Relaxed structures from a DFT study of the fcc Cu(111) / 6.8 Cl atoms per nm² / hcp Ru(0001) junction

They can include metastable forms and reference structures, such as a clean host or a free molecule. Learned potentials proposed many of the starting structures, and made any amorphous part.

The stack (Cl5Cu69Ru60), relaxed in r2SCAN under constraints:
134
Lattice="9.2419 0 0 -4.621 8.0038 0 0 0 35" pbc="T T F"
Cu 5.332 0.205 6.5
Cu 2.844 0.821 6.5
Cu 0.355 1.437 6.5
Cu 7.109 2.052 6.5
Cu 4.621 2.668 6.5
Cu 2.133 3.284 6.5
Cu -0.355 3.899 6.5
Cu 6.398 4.515 6.5
Cu 3.91 5.131 6.5
Cu 1.422 5.746 6.5
Cu -1.066 6.362 6.5
Cu -3.555 6.978 6.5
Cu 3.199 7.593 6.5
Cu 1.422 0.41 8.544
Cu 8.176 1.026 8.544
Cu 5.687 1.642 8.544
Cu 3.199 2.257 8.544
Cu 0.711 2.873 8.544
Cu -1.777 3.489 8.544
Cu 4.976 4.104 8.544
Cu 2.488 4.72 8.544
Cu 0 5.336 8.544
Cu -2.488 5.952 8.544
Cu 4.266 6.567 8.544
Cu 1.777 7.183 8.544
Cu -0.711 7.799 8.544
Cu 9.235 0.002 10.558
Cu 6.726 0.608 10.576
Cu 4.259 1.219 10.578
Cu 1.78 1.832 10.583
Cu -0.722 2.462 10.597
Cu 6.025 3.079 10.593
Cu 3.546 3.678 10.551
Cu 1.064 4.29 10.605
Cu -1.425 4.92 10.612
Cu 5.33 5.539 10.563
Cu 2.828 6.143 10.561
Cu 0.349 6.752 10.578
Cu -2.126 7.394 10.572
Cu 3.893 5.097 12.535
Cu -3.547 6.979 12.545
Cu 3.204 7.579 12.523
Cu 5.28 0.161 12.618
Cu 0.377 1.449 12.591
Cu 7.093 2.044 12.573
Cu 4.57 2.647 12.61
Cu 2.16 3.268 12.637
Cu 6.38 4.526 12.614
Cu 1.396 5.747 12.611
Cu -1.094 6.379 12.65
Cu 2.839 0.818 12.679
Cu -0.355 3.9 12.656
Cu 4.236 1.152 14.804
Cl 6.553 1.55 14.822
Cu 1.97 2.042 14.819
Cu 3.693 3.668 14.752
Cu 0.101 6.687 14.813
Cu -2.164 7.404 14.774
Cl 0.22 0.249 14.933
Cl 2.372 6.036 14.922
Cl 5.74 4.89 14.989
Cl -0.211 3.731 15.169
Cu -0.934 7.696 16.944
Cu 1.42 0.945 17.04
Cu 5.904 1.009 17.018
Cu -1.023 2.339 17.036
Cu 3.594 2.334 16.951
Cu 1.431 3.582 16.982
Cu 5.861 3.65 17.036
Cu -0.922 5.151 16.983
Cu -3.214 6.327 17.039
Cu 3.604 4.972 17.058
Cu 1.349 6.411 17.054
Cu 3.692 7.667 17.063
Ru -1.735 3.692 19.144
Ru 2.891 1.007 19.161
Ru 7.51 1.019 19.153
Ru 0.572 2.339 19.159
Ru 5.196 2.348 19.153
Ru 2.876 3.674 19.162
Ru 0.586 4.995 19.156
Ru 5.195 5.016 19.175
Ru -1.722 6.339 19.154
Ru 2.896 6.351 19.166
Ru -4.035 7.668 19.172
Ru 0.582 7.683 19.158
Ru 1.352 1.012 21.249
Ru 5.965 1.01 21.246
Ru -0.964 2.347 21.243
Ru 1.346 3.676 21.247
Ru 5.972 3.676 21.248
Ru -0.96 5.011 21.245
Ru 3.656 5.009 21.248
Ru -3.268 6.346 21.247
Ru 1.344 6.343 21.248
Ru 3.657 7.683 21.249
Ru 3.66 2.34 21.251
Ru -0.961 7.683 21.25
Ru 2.891 1.009 23.406
Ru 7.511 1.011 23.401
Ru 0.578 2.344 23.403
Ru 5.2 2.344 23.404
Ru -1.731 3.678 23.401
Ru 2.89 3.676 23.404
Ru 0.579 5.012 23.405
Ru 5.2 5.012 23.403
Ru -1.728 6.346 23.404
Ru 2.891 6.347 23.401
Ru -4.042 7.679 23.403
Ru 0.58 7.68 23.404
Ru 1.345 1.01 25.554
Ru 5.966 1.01 25.554
Ru -0.965 2.344 25.554
Ru 3.656 2.344 25.554
Ru 1.345 3.678 25.554
Ru 5.966 3.678 25.554
Ru -0.965 5.012 25.554
Ru 3.656 5.012 25.554
Ru -3.276 6.346 25.554
Ru 1.345 6.346 25.554
Ru -0.965 7.68 25.554
Ru 3.656 7.68 25.554
Ru 2.886 1.01 27.701
Ru 7.507 1.01 27.701
Ru 0.575 2.344 27.701
Ru 5.196 2.344 27.701
Ru -1.735 3.678 27.701
Ru 2.886 3.678 27.701
Ru 0.575 5.012 27.701
Ru 5.196 5.012 27.701
Ru -1.735 6.346 27.701
Ru 2.886 6.346 27.701
Ru -4.046 7.68 27.701
Ru 0.575 7.68 27.701

The stack (Cl5Cu69Ru60), relaxed in r2SCAN under constraints:
134
Lattice="9.2419 0 0 -4.621 8.0038 0 0 0 35" pbc="T T F"
Cu 5.332 0.205 6.5
Cu 2.844 0.821 6.5
Cu 0.355 1.437 6.5
Cu 7.109 2.052 6.5
Cu 4.621 2.668 6.5
Cu 2.133 3.284 6.5
Cu -0.355 3.899 6.5
Cu 6.398 4.515 6.5
Cu 3.91 5.131 6.5
Cu 1.422 5.746 6.5
Cu -1.066 6.362 6.5
Cu -3.555 6.978 6.5
Cu 3.199 7.593 6.5
Cu 1.422 0.41 8.544
Cu 8.176 1.026 8.544
Cu 5.687 1.642 8.544
Cu 3.199 2.257 8.544
Cu 0.711 2.873 8.544
Cu -1.777 3.489 8.544
Cu 4.976 4.104 8.544
Cu 2.488 4.72 8.544
Cu 0 5.336 8.544
Cu -2.488 5.952 8.544
Cu 4.266 6.567 8.544
Cu 1.777 7.183 8.544
Cu -0.711 7.799 8.544
Cu 6.757 0.624 10.572
Cu 4.268 1.214 10.561
Cu 1.75 1.841 10.58
Cu -0.723 2.452 10.587
Cu 6.044 3.07 10.579
Cu 3.544 3.679 10.567
Cu 1.05 4.325 10.59
Cu -1.427 4.924 10.6
Cu 5.34 5.524 10.585
Cu 2.834 6.14 10.565
Cu 0.353 6.765 10.594
Cu -2.137 7.385 10.582
Cu 4.589 7.982 10.577
Cu 5.348 0.23 12.606
Cu 2.852 0.835 12.56
Cu 0.293 1.414 12.585
Cu 4.63 2.668 12.551
Cu 2.117 3.298 12.567
Cu -0.385 3.888 12.601
Cu 6.421 4.47 12.649
Cu 3.894 5.122 12.568
Cu -1.051 6.378 12.62
Cu -3.553 6.958 12.56
Cu 3.127 7.531 12.613
Cu 7.089 2.036 12.686
Cu 1.436 5.779 12.669
Cl 0.715 0.285 14.686
Cu 5.68 1.832 14.812
Cl 3.422 1.882 14.807
Cu -1.466 3.108 14.836
Cl 0.834 3.787 14.763
Cu 3.033 6.046 14.793
Cu 7.675 0.59 14.858
Cl 5.014 4.87 14.912
Cu 0.994 7.24 14.857
Cl -1.21 6.39 15.06
Cu 7.104 1.961 16.947
Cu 0.149 0.631 16.982
Cu 4.896 0.642 17.004
Cu 2.528 1.995 17.017
Cu 0.152 3.263 16.986
Cu 4.853 3.293 17
Cu -2.095 4.543 17.004
Cu 2.469 4.69 17.018
Cu 0.252 5.999 17.015
Cu 4.73 5.989 17.005
Cu -2.152 7.336 17.032
Cu 2.469 7.289 16.951
Ru 1.731 0.629 19.122
Ru 6.359 0.63 19.142
Ru -0.575 1.963 19.124
Ru 4.055 1.968 19.137
Ru 1.73 3.298 19.122
Ru 6.352 3.3 19.146
Ru -0.574 4.642 19.138
Ru 4.041 4.622 19.144
Ru -2.893 5.957 19.124
Ru -0.579 7.306 19.145
Ru 4.046 7.296 19.127
Ru 1.721 5.97 19.15
Ru 0.185 0.632 21.218
Ru 4.816 0.63 21.225
Ru 2.499 1.965 21.217
Ru 7.126 1.962 21.227
Ru 0.19 3.298 21.225
Ru 4.814 3.298 21.22
Ru -2.119 4.634 21.224
Ru 2.5 4.631 21.223
Ru 0.191 5.966 21.224
Ru 4.812 5.966 21.225
Ru -2.124 7.3 21.22
Ru 2.504 7.303 21.227
Ru 1.733 0.631 23.375
Ru 6.354 0.631 23.383
Ru -0.577 1.965 23.38
Ru 4.041 1.965 23.379
Ru 1.733 3.297 23.377
Ru 6.355 3.298 23.381
Ru -0.579 4.631 23.381
Ru 4.041 4.632 23.38
Ru -2.889 5.967 23.377
Ru 1.733 5.967 23.381
Ru -0.58 7.301 23.38
Ru 4.043 7.3 23.381
Ru 0.187 0.631 25.53
Ru 4.808 0.631 25.53
Ru 2.498 1.965 25.53
Ru 7.119 1.965 25.53
Ru 0.187 3.299 25.53
Ru 4.808 3.299 25.53
Ru -2.123 4.633 25.53
Ru 2.498 4.633 25.53
Ru 0.187 5.966 25.53
Ru 4.808 5.966 25.53
Ru -2.123 7.3 25.53
Ru 2.498 7.3 25.53
Ru 1.727 0.631 27.677
Ru 6.348 0.631 27.677
Ru -0.583 1.965 27.677
Ru 4.038 1.965 27.677
Ru 1.727 3.299 27.677
Ru 6.348 3.299 27.677
Ru -0.583 4.633 27.677
Ru 4.038 4.633 27.677
Ru -2.894 5.966 27.677
Ru 1.727 5.966 27.677
Ru -0.583 7.3 27.677
Ru 4.038 7.3 27.677

The stack (Cl5Cu69Ru60), relaxed in r2SCAN under constraints:
134
Lattice="9.2419 0 0 -4.621 8.0038 0 0 0 35" pbc="T T F"
Cu 5.332 0.205 6.5
Cu 2.844 0.821 6.5
Cu 0.355 1.437 6.5
Cu 7.109 2.052 6.5
Cu 4.621 2.668 6.5
Cu 2.133 3.284 6.5
Cu -0.355 3.899 6.5
Cu 6.398 4.515 6.5
Cu 3.91 5.131 6.5
Cu 1.422 5.746 6.5
Cu -1.066 6.362 6.5
Cu -3.555 6.978 6.5
Cu 3.199 7.593 6.5
Cu 1.422 0.41 8.544
Cu 8.176 1.026 8.544
Cu 5.687 1.642 8.544
Cu 3.199 2.257 8.544
Cu 0.711 2.873 8.544
Cu -1.777 3.489 8.544
Cu 4.976 4.104 8.544
Cu 2.488 4.72 8.544
Cu 0 5.336 8.544
Cu -2.488 5.952 8.544
Cu 4.266 6.567 8.544
Cu 1.777 7.183 8.544
Cu -0.711 7.799 8.544
Cu 6.758 0.603 10.572
Cu 4.261 1.218 10.582
Cu 1.763 1.85 10.572
Cu -0.709 2.462 10.589
Cu 6.048 3.059 10.592
Cu 3.558 3.672 10.571
Cu 1.055 4.319 10.578
Cu -1.422 4.926 10.592
Cu 5.313 5.513 10.575
Cu 2.838 6.165 10.557
Cu 0.364 6.777 10.586
Cu -2.159 7.372 10.578
Cu 4.605 7.988 10.591
Cu 2.824 0.829 12.548
Cu 5.37 0.259 12.616
Cu 0.335 1.419 12.588
Cu 7.146 2.021 12.635
Cu 4.634 2.656 12.619
Cu 2.116 3.316 12.583
Cu -0.334 3.916 12.625
Cu 6.407 4.467 12.585
Cu 3.827 5.105 12.571
Cu 1.443 5.766 12.624
Cu -1.053 6.385 12.572
Cu -3.613 6.932 12.587
Cu 3.17 7.565 12.675
Cl 5.929 5.619 14.714
Cu 8.273 0.757 14.817
Cl 1.323 1.13 14.764
Cu 3.726 6.162 14.838
Cl -0.627 7.322 14.807
Cu 6.136 1.809 14.872
Cu 1.735 4.786 14.865
Cu 1.665 7.321 14.858
Cl 4.11 2.862 15.043
Cl -0.452 3.892 15.073
Cu 0.824 0.696 17.014
Cu 7.729 1.976 16.999
Cu 5.538 3.319 17.043
Cu 0.946 3.422 17.041
Cu 3.155 4.792 17.007
Cu 0.964 6.048 17.033
Cu 5.46 6.042 17.016
Cu -1.409 7.367 17.048
Cu 3.181 7.396 16.97
Cu 5.562 0.673 17.057
Cu 3.164 2.009 17.058
Cu -1.47 4.723 17.054
Ru 2.416 0.706 19.155
Ru 7.046 0.7 19.196
Ru 0.101 2.045 19.152
Ru 4.726 2.029 19.186
Ru 2.415 3.375 19.16
Ru 7.034 3.368 19.163
Ru 0.105 4.713 19.181
Ru 4.727 4.697 19.157
Ru -2.204 6.035 19.156
Ru 2.422 6.046 19.192
Ru 0.117 7.368 19.167
Ru 4.729 7.372 19.152
Ru 0.872 0.705 21.254
Ru 5.499 0.702 21.261
Ru 3.185 2.036 21.252
Ru 7.812 2.04 21.258
Ru 0.875 3.37 21.257
Ru 5.496 3.372 21.26
Ru -1.435 4.706 21.253
Ru 3.191 4.703 21.257
Ru 0.878 6.039 21.26
Ru 5.494 6.037 21.257
Ru -1.439 7.373 21.251
Ru 3.19 7.373 21.256
Ru 2.417 0.703 23.409
Ru 7.04 0.704 23.417
Ru 0.109 2.037 23.413
Ru 4.727 2.037 23.413
Ru 2.417 3.371 23.41
Ru 7.038 3.371 23.411
Ru 0.106 4.705 23.413
Ru 4.729 4.706 23.413
Ru -2.203 6.04 23.409
Ru 2.42 6.038 23.417
Ru 0.105 7.373 23.413
Ru 4.73 7.373 23.411
Ru 0.872 0.703 25.563
Ru 5.493 0.703 25.563
Ru 3.183 2.037 25.563
Ru 7.804 2.037 25.563
Ru 0.872 3.371 25.563
Ru 5.493 3.371 25.563
Ru -1.438 4.705 25.563
Ru 3.183 4.705 25.563
Ru 0.872 6.039 25.563
Ru 5.493 6.039 25.563
Ru -1.438 7.373 25.563
Ru 3.183 7.373 25.563
Ru 2.412 0.703 27.71
Ru 7.033 0.703 27.71
Ru 0.102 2.037 27.71
Ru 4.723 2.037 27.71
Ru 2.412 3.371 27.71
Ru 7.033 3.371 27.71
Ru 0.102 4.705 27.71
Ru 4.723 4.705 27.71
Ru -2.209 6.039 27.71
Ru 2.412 6.039 27.71
Ru 0.102 7.373 27.71
Ru 4.723 7.373 27.71

The stack (Cl5Cu68Ru60), relaxed in r2SCAN under constraints:
133
Lattice="9.2419 0 0 -4.621 8.0038 0 0 0 35" pbc="T T F"
Cu 5.332 0.205 6.5
Cu 2.844 0.821 6.5
Cu 0.355 1.437 6.5
Cu 7.109 2.052 6.5
Cu 4.621 2.668 6.5
Cu 2.133 3.284 6.5
Cu -0.355 3.899 6.5
Cu 6.398 4.515 6.5
Cu 3.91 5.131 6.5
Cu 1.422 5.746 6.5
Cu -1.066 6.362 6.5
Cu -3.555 6.978 6.5
Cu 3.199 7.593 6.5
Cu 1.422 0.41 8.544
Cu 8.176 1.026 8.544
Cu 5.687 1.642 8.544
Cu 3.199 2.257 8.544
Cu 0.711 2.873 8.544
Cu -1.777 3.489 8.544
Cu 4.976 4.104 8.544
Cu 2.488 4.72 8.544
Cu 0 5.336 8.544
Cu -2.488 5.952 8.544
Cu 4.266 6.567 8.544
Cu 1.777 7.183 8.544
Cu -0.711 7.799 8.544
Cu 6.743 0.622 10.568
Cu 4.261 1.229 10.57
Cu 1.765 1.839 10.584
Cu -0.717 2.449 10.587
Cu 6.015 3.068 10.57
Cu 3.552 3.691 10.575
Cu 1.047 4.288 10.575
Cu -1.427 4.927 10.593
Cu 5.351 5.518 10.579
Cu 2.842 6.14 10.575
Cu 0.346 6.761 10.584
Cu -2.134 7.389 10.594
Cu 4.61 7.997 10.581
Cu 5.292 0.213 12.569
Cu 2.85 0.85 12.624
Cu 0.341 1.434 12.626
Cu 7.082 2.06 12.61
Cu 2.136 3.266 12.581
Cu -0.401 3.871 12.622
Cu 6.439 4.446 12.642
Cu 3.938 5.095 12.574
Cu 1.401 5.734 12.558
Cu -1.092 6.359 12.632
Cu -3.545 6.987 12.562
Cu 3.169 7.6 12.554
Cu 4.592 2.654 12.658
Cu 3.156 2.407 14.739
Cu -1.729 3.235 14.745
Cl 1.46 4.472 14.654
Cl 4.753 6.15 14.668
Cu 5.47 1.639 14.773
Cu 5.163 3.95 14.805
Cl 2.063 7.745 14.787
Cl -1.147 6.75 15.047
Cl 0.588 1.349 15.121
Cu 4.389 0.216 16.89
Cu 2.175 1.506 16.936
Cu 6.724 1.562 16.935
Cu 4.411 2.778 16.885
Cu -0.312 2.862 16.902
Cu 2.143 4.14 16.902
Cu 6.682 4.096 16.92
Cu -0.254 5.433 16.902
Cu 4.424 5.425 16.931
Cu 9.014 0.092 16.966
Cu -2.539 6.779 16.964
Cu 2.092 6.811 16.956
Ru 1.316 5.479 19.042
Ru 1.327 0.141 19.07
Ru 5.937 0.156 19.055
Ru 3.626 1.471 19.062
Ru 8.255 1.472 19.079
Ru 1.31 2.815 19.064
Ru 5.938 2.803 19.091
Ru -0.982 4.142 19.052
Ru 3.629 4.149 19.054
Ru 5.948 5.482 19.069
Ru -0.978 6.819 19.074
Ru 3.642 6.814 19.062
Ru 4.404 0.146 21.149
Ru -0.218 5.477 21.144
Ru 2.089 6.811 21.141
Ru 9.022 0.143 21.158
Ru 2.089 1.482 21.151
Ru 6.712 1.479 21.161
Ru -0.217 2.812 21.157
Ru 4.403 2.814 21.154
Ru 2.09 4.143 21.154
Ru 6.711 4.145 21.154
Ru 4.401 5.474 21.155
Ru -2.528 6.813 21.157
Ru 1.323 0.144 23.306
Ru 5.943 0.141 23.308
Ru 3.632 1.478 23.309
Ru 8.254 1.477 23.31
Ru 1.322 2.813 23.311
Ru 5.942 2.813 23.314
Ru -0.989 4.146 23.308
Ru 3.631 4.145 23.308
Ru 1.323 5.481 23.304
Ru 5.943 5.479 23.31
Ru -0.986 6.813 23.308
Ru 3.631 6.812 23.306
Ru 4.398 0.143 25.46
Ru 9.019 0.143 25.46
Ru 2.087 1.477 25.46
Ru 6.708 1.477 25.46
Ru -0.223 2.811 25.46
Ru 4.398 2.811 25.46
Ru 2.087 4.145 25.46
Ru 6.708 4.145 25.46
Ru -0.223 5.479 25.46
Ru 4.398 5.479 25.46
Ru -2.534 6.813 25.46
Ru 2.087 6.813 25.46
Ru 1.317 0.143 27.606
Ru 5.938 0.143 27.606
Ru 3.628 1.477 27.606
Ru 8.248 1.477 27.606
Ru 1.317 2.811 27.606
Ru 5.938 2.811 27.606
Ru -0.993 4.145 27.606
Ru 3.628 4.145 27.606
Ru 1.317 5.479 27.606
Ru 5.938 5.479 27.606
Ru -0.993 6.813 27.606
Ru 3.628 6.813 27.606

The stack (Cl5Cu67Ru60), relaxed in r2SCAN under constraints:
132
Lattice="9.2419 0 0 -4.621 8.0038 0 0 0 35" pbc="T T F"
Cu 5.332 0.205 6.5
Cu 2.844 0.821 6.5
Cu 0.355 1.437 6.5
Cu 7.109 2.052 6.5
Cu 4.621 2.668 6.5
Cu 2.133 3.284 6.5
Cu -0.355 3.899 6.5
Cu 6.398 4.515 6.5
Cu 3.91 5.131 6.5
Cu 1.422 5.746 6.5
Cu -1.066 6.362 6.5
Cu -3.555 6.978 6.5
Cu 3.199 7.593 6.5
Cu 1.422 0.41 8.544
Cu 8.176 1.026 8.544
Cu 5.687 1.642 8.544
Cu 3.199 2.257 8.544
Cu 0.711 2.873 8.544
Cu -1.777 3.489 8.544
Cu 4.976 4.104 8.544
Cu 2.488 4.72 8.544
Cu 0 5.336 8.544
Cu -2.488 5.952 8.544
Cu 4.266 6.567 8.544
Cu 1.777 7.183 8.544
Cu -0.711 7.799 8.544
Cu 6.756 0.617 10.587
Cu 4.256 1.212 10.599
Cu 1.78 1.844 10.578
Cu -0.708 2.451 10.572
Cu 6.023 3.053 10.561
Cu 3.544 3.679 10.594
Cu 1.044 4.301 10.602
Cu -1.412 4.918 10.574
Cu 5.33 5.541 10.556
Cu 2.837 6.155 10.597
Cu 0.349 6.759 10.589
Cu -2.126 7.387 10.578
Cu 4.596 7.995 10.559
Cu 6.397 4.499 12.525
Cu 5.321 0.196 12.579
Cu 2.803 0.8 12.643
Cu 0.356 1.421 12.594
Cu 7.113 2.077 12.625
Cu 4.655 2.651 12.617
Cu 2.111 3.275 12.6
Cu 3.925 5.127 12.566
Cu 1.399 5.713 12.601
Cu -1.103 6.335 12.61
Cu -3.557 6.997 12.561
Cu 3.266 7.627 12.631
Cu -0.42 3.843 12.671
Cl 1.898 7.365 14.54
Cu 1.136 0.368 14.659
Cu -0.762 1.945 14.733
Cu 6.489 3.315 14.702
Cl 3.858 1.638 14.782
Cl 1.426 4.1 14.816
Cl 4.703 5.041 14.833
Cl -1.312 6.221 15.068
Cu 0.126 0.858 16.812
Cu 4.843 0.902 16.835
Cu 2.439 2.121 16.791
Cu 7.122 2.183 16.816
Cu 0.129 3.398 16.774
Cu 4.848 3.513 16.826
Cu -2.111 4.722 16.812
Cu 2.476 4.824 16.837
Cu 4.733 6.295 16.815
Cu -2.265 7.574 16.81
Cu 2.473 7.567 16.802
Cu 0.22 6.217 16.852
Ru 4.006 4.855 18.948
Ru 1.696 6.187 18.947
Ru 1.708 0.843 18.955
Ru 6.314 0.843 18.958
Ru -0.603 2.196 18.968
Ru 4.003 2.192 18.958
Ru 1.696 3.505 18.952
Ru 6.324 3.528 18.962
Ru -0.601 4.847 18.963
Ru -2.917 6.168 18.956
Ru -0.617 7.526 18.953
Ru 4 7.509 18.955
Ru 0.154 0.849 21.045
Ru 4.776 0.849 21.048
Ru 2.465 2.182 21.037
Ru 7.09 2.179 21.049
Ru 4.778 3.518 21.038
Ru -2.151 4.852 21.046
Ru 2.468 4.85 21.041
Ru 0.156 6.187 21.045
Ru 4.782 6.186 21.049
Ru -2.155 7.516 21.043
Ru 2.47 7.521 21.048
Ru 0.157 3.517 21.051
Ru 1.697 0.848 23.199
Ru 6.319 0.85 23.201
Ru -0.613 2.181 23.202
Ru 4.008 2.184 23.199
Ru 1.7 3.516 23.2
Ru 6.319 3.516 23.2
Ru -0.611 4.851 23.202
Ru 4.007 4.851 23.196
Ru -2.923 6.185 23.203
Ru 1.699 6.185 23.197
Ru -0.613 7.519 23.198
Ru 4.009 7.519 23.201
Ru 0.153 0.849 25.351
Ru 4.774 0.849 25.351
Ru 2.464 2.183 25.351
Ru 7.085 2.183 25.351
Ru 0.153 3.517 25.351
Ru 4.774 3.517 25.351
Ru -2.157 4.851 25.351
Ru 2.464 4.851 25.351
Ru 0.153 6.185 25.351
Ru 4.774 6.185 25.351
Ru -2.157 7.519 25.351
Ru 2.464 7.519 25.351
Ru 1.694 0.849 27.498
Ru 6.315 0.849 27.498
Ru -0.617 2.183 27.498
Ru 4.004 2.183 27.498
Ru 1.694 3.517 27.498
Ru 6.315 3.517 27.498
Ru -0.617 4.851 27.498
Ru 4.004 4.851 27.498
Ru -2.927 6.185 27.498
Ru 1.694 6.185 27.498
Ru -0.617 7.519 27.498
Ru 4.004 7.519 27.498

The stack (Cl5Cu70Ru60), relaxed in r2SCAN under constraints:
135
Lattice="9.2419 0 0 -4.621 8.0038 0 0 0 35" pbc="T T F"
Cu 5.332 0.205 6.5
Cu 2.844 0.821 6.5
Cu 0.355 1.437 6.5
Cu 7.109 2.052 6.5
Cu 4.621 2.668 6.5
Cu 2.133 3.284 6.5
Cu -0.355 3.899 6.5
Cu 6.398 4.515 6.5
Cu 3.91 5.131 6.5
Cu 1.422 5.746 6.5
Cu -1.066 6.362 6.5
Cu -3.555 6.978 6.5
Cu 3.199 7.593 6.5
Cu 1.422 0.41 8.544
Cu 8.176 1.026 8.544
Cu 5.687 1.642 8.544
Cu 3.199 2.257 8.544
Cu 0.711 2.873 8.544
Cu -1.777 3.489 8.544
Cu 4.976 4.104 8.544
Cu 2.488 4.72 8.544
Cu 0 5.336 8.544
Cu -2.488 5.952 8.544
Cu 4.266 6.567 8.544
Cu 1.777 7.183 8.544
Cu -0.711 7.799 8.544
Cu 6.732 0.605 10.601
Cu 4.262 1.211 10.556
Cu 1.766 1.823 10.563
Cu -0.725 2.467 10.602
Cu 6.022 3.069 10.577
Cu 3.557 3.674 10.56
Cu 1.058 4.304 10.557
Cu -1.421 4.928 10.574
Cu 5.324 5.535 10.579
Cu 2.826 6.147 10.592
Cu 0.353 6.773 10.571
Cu -2.129 7.38 10.592
Cu 4.606 7.995 10.606
Cu 2.107 3.278 12.538
Cu 2.838 0.842 12.612
Cu 0.345 1.442 12.605
Cu 7.068 2.026 12.592
Cu 4.587 2.606 12.603
Cu -0.338 3.946 12.625
Cu 6.425 4.522 12.558
Cu 3.917 5.107 12.564
Cu 1.384 5.716 12.622
Cu -1.039 6.379 12.642
Cu -3.542 6.971 12.602
Cu 3.162 7.579 12.622
Cu 5.275 0.174 12.667
Cu 3.119 2.277 14.716
Cl 6.798 3.218 14.781
Cu 1.137 4.271 14.77
Cu -1.153 7.901 14.849
Cu 5.377 1.348 14.875
Cl 3.633 4.552 14.895
Cu -1.025 5.299 14.905
Cu 0.944 6.725 14.885
Cl 0.6 1.942 15.036
Cl -3.17 6.65 15.046
Cl 3.065 7.695 15.055
Cu 4.05 1.337 16.999
Cu -0.481 6.684 17.039
Cu 1.851 0.049 17.081
Cu 6.294 0.071 17.055
Cu -0.534 1.41 17.113
Cu 1.822 2.724 17.085
Cu 6.368 2.683 17.071
Cu 4.097 3.983 17.096
Cu -0.476 4.103 17.083
Cu -2.784 5.34 17.101
Cu 1.699 5.371 17.067
Cu 4.067 6.705 17.107
Ru 0.242 0.038 19.219
Ru 4.859 0.037 19.213
Ru 2.54 1.364 19.208
Ru 7.175 1.368 19.206
Ru 0.233 2.709 19.225
Ru 4.857 2.704 19.206
Ru -2.074 4.04 19.204
Ru 2.538 4.043 19.216
Ru 0.236 5.38 19.246
Ru 4.855 5.379 19.204
Ru -2.068 6.712 19.226
Ru 2.542 6.707 19.209
Ru 1.779 0.04 21.306
Ru 6.395 0.039 21.305
Ru -0.534 1.371 21.305
Ru 4.087 1.372 21.304
Ru 1.78 2.707 21.305
Ru 6.396 2.702 21.297
Ru -0.535 4.039 21.307
Ru 4.09 4.038 21.296
Ru -2.844 5.372 21.302
Ru 1.779 5.376 21.302
Ru -0.534 6.713 21.303
Ru 4.088 6.708 21.303
Ru 0.235 0.038 23.457
Ru 4.856 0.04 23.461
Ru 2.548 1.373 23.46
Ru 7.167 1.374 23.458
Ru 0.235 2.706 23.46
Ru 4.856 2.706 23.459
Ru -2.076 4.039 23.458
Ru 2.547 4.04 23.46
Ru 0.235 5.374 23.463
Ru 4.856 5.373 23.455
Ru -2.076 6.707 23.463
Ru 2.547 6.709 23.46
Ru 1.781 0.038 25.61
Ru 6.402 0.038 25.61
Ru -0.53 1.372 25.61
Ru 4.091 1.372 25.61
Ru 1.781 2.706 25.61
Ru 6.402 2.706 25.61
Ru -0.53 4.04 25.61
Ru 4.091 4.04 25.61
Ru -2.84 5.374 25.61
Ru 1.781 5.374 25.61
Ru -0.53 6.708 25.61
Ru 4.091 6.708 25.61
Ru 0.24 0.038 27.757
Ru 4.861 0.038 27.757
Ru 2.551 1.372 27.757
Ru 7.172 1.372 27.757
Ru 0.24 2.706 27.757
Ru 4.861 2.706 27.757
Ru -2.07 4.04 27.757
Ru 2.551 4.04 27.757
Ru 0.24 5.374 27.757
Ru 4.861 5.374 27.757
Ru -2.07 6.708 27.757
Ru 2.551 6.708 27.757
